Relaxed surfaces of Ge8Se7S (P-1)

Miller indices refer to the conventional cell with roughly a = 8.9 Å, b = 8.9 Å, c = 11.9 Å, alpha = 74.1°, beta = 73.8°, gamma = 62.0°. A slab's termination, or an adsorbate's site, needn't be the most stable one. Unless it was free, the lattice is the bulk crystal's, which may come from another functional.

A (001) slab (16 Ge, 2 S and 14 Se atoms), relaxed in r2SCAN+rVV10:
32
Lattice="8.8046 0 0 4.1106 7.7861 0 0 0 22.1035" pbc="T T F"
Ge 7.094 1.014 6.999
Ge 10.32 2.958 6.996
Ge 4.741 4.909 7.013
Ge 7.949 6.895 7.041
Se 0.794 0.513 7.181
Se 4.016 2.459 7.174
Se 7.241 4.437 7.212
Se 10.453 6.371 7.21
S 7.667 7.367 9.373
Se 6.806 1.474 9.455
Se 10.042 3.434 9.462
Se 4.469 5.376 9.472
Ge 1.169 0.024 9.657
Ge 4.278 1.9 9.651
Ge 7.534 3.923 9.686
Ge 10.77 5.88 9.685
Ge 5.33 3.821 12.446
Ge 8.643 5.751 12.418
Ge 11.88 7.709 12.418
Ge 2.22 1.945 12.452
Se 5.261 0.411 12.642
Se 8.497 2.371 12.648
Se 6.14 6.255 12.632
S 2.942 4.264 12.731
Se 2.482 1.386 14.929
Se 5.705 3.332 14.923
Se 8.961 5.26 14.894
Se 12.173 7.194 14.891
Ge 4.983 0.887 15.107
Ge 8.209 2.831 15.104
Ge 2.66 4.736 15.062
Ge 5.868 6.722 15.091

A (001) slab (16 Ge, 2 S and 14 Se atoms), relaxed in r2SCAN+rVV10:
32
Lattice="8.8046 0 0 4.1106 7.7861 0 0 0 22.1557" pbc="T T F"
Ge 7.783 0.028 7.014
Ge 2.064 1.888 7.013
Ge 5.401 3.807 6.985
Ge 8.642 5.763 6.986
Se 5.251 0.435 7.174
Se 2.891 4.316 7.172
Se 6.134 6.257 7.177
S 8.493 2.338 7.329
Se 5.693 3.343 9.447
Se 8.92 5.284 9.446
Se 2.454 1.402 9.461
Se 12.147 7.241 9.462
Ge 4.957 0.905 9.654
Ge 8.196 2.837 9.669
Ge 2.615 4.795 9.651
Ge 5.843 6.74 9.658
Ge 7.097 1.018 12.502
Ge 10.321 2.968 12.498
Ge 4.745 4.914 12.505
Ge 7.969 6.872 12.487
Se 0.795 0.521 12.695
Se 4.018 2.468 12.694
Se 7.244 4.424 12.71
Se 10.472 6.366 12.709
S 7.671 7.37 14.827
Se 6.803 1.488 14.981
Se 10.031 3.452 14.979
Se 4.469 5.392 14.984
Ge 1.186 0.035 15.142
Ge 4.271 1.895 15.141
Ge 7.523 3.946 15.17
Ge 10.764 5.902 15.17

A (-112) slab (48 Ge, 6 S and 42 Se atoms), relaxed in r2SCAN+rVV10:
96
Lattice="14.71 0 0 -3.8704 14.5755 0 0 0 22.8689" pbc="T T F"
Se 1.894 3.435 6.929
Se -0.03 10.705 6.91
Se -1.029 14.369 6.908
S 0.959 7.079 7.066
Se 5.407 2.39 7.229
Se 4.427 6.06 7.187
Se 3.458 9.687 7.192
Se 2.493 13.359 7.227
Ge -1.394 6.445 7.378
Ge -2.512 10.076 7.393
Ge -0.553 2.685 7.48
Ge -3.52 13.792 7.479
Ge 7.078 0.903 8.437
Ge 3.192 1.819 8.413
Ge 9.153 3.414 8.363
Ge 6.108 4.55 8.362
Ge 2.232 5.495 8.416
Ge 8.177 7.047 8.374
Ge 5.141 8.194 8.371
Ge 1.268 9.084 8.412
Ge 7.212 10.675 8.376
Ge 4.163 11.829 8.377
Ge 0.282 12.763 8.402
Ge 6.247 14.336 8.374
Se 11.218 2.001 8.696
Se 10.24 5.648 8.669
Se 9.27 9.287 8.685
Se 8.303 12.928 8.692
S 0.176 1.02 9.115
Se -0.782 4.648 9.102
Se -1.778 8.314 9.089
Se -2.743 11.97 9.101
S 5.75 0.551 10.433
Se 4.696 4.152 10.425
Se 3.724 7.82 10.446
Se 2.74 11.467 10.443
Ge 13.108 0.55 10.715
Ge 12.078 4.178 10.798
Ge 11.098 7.811 10.816
Ge 10.134 11.464 10.809
Se 8.33 3.185 10.85
Ge 1.507 3.347 10.939
Se 7.354 6.827 10.872
Se 6.384 10.473 10.871
Se 5.425 14.121 10.857
Ge -1.394 14.24 10.932
Ge 0.542 7.051 10.995
Ge -0.381 10.543 10.983
Ge 5.981 2.482 11.874
Ge 5.015 6.186 11.93
Ge 4.046 9.869 11.937
Ge 3.033 13.566 11.886
Se 13.878 2.706 11.997
Se 12.902 6.349 12.018
Se 11.937 9.988 12.012
Se 10.978 13.636 11.998
Ge 10.134 1.722 12.053
Ge 9.155 5.356 12.071
Ge 7.228 12.645 12.06
Ge 8.124 8.984 12.154
Se 2.798 1.713 12.423
Se 1.827 5.382 12.444
S 0.773 8.982 12.436
Se -0.088 12.642 12.425
Se 8.3 1.22 13.78
Se 7.304 4.886 13.767
S 6.347 8.513 13.754
Se 5.395 12.139 13.768
Se 11.962 0.246 14.184
Se 10.992 3.885 14.2
Se 10.014 7.533 14.173
Se 9.059 11.181 14.177
Ge -0.555 8.631 14.431
Ge 5.254 0.45 14.457
Ge 1.381 1.34 14.498
Ge 13.056 2.486 14.495
Ge 4.29 4.038 14.453
Ge 0.414 4.984 14.506
Ge 12.079 6.119 14.506
Ge 3.33 7.715 14.456
Ge 11.115 9.773 14.495
Ge 2.37 11.346 14.467
Ge -1.511 12.28 14.492
Ge 10.15 13.434 14.493
Ge 7.075 6.848 15.389
Ge 6.172 10.318 15.39
Ge 7.917 3.089 15.49
Ge 5.164 14.033 15.476
Se 1.116 7.144 15.64
Se 0.159 10.75 15.642
Se 2.095 3.473 15.682
Se -0.806 14.422 15.676
S 5.563 2.455 15.803
Se 4.629 6.098 15.94
Se 3.681 9.74 15.961
Se 2.682 13.404 15.959
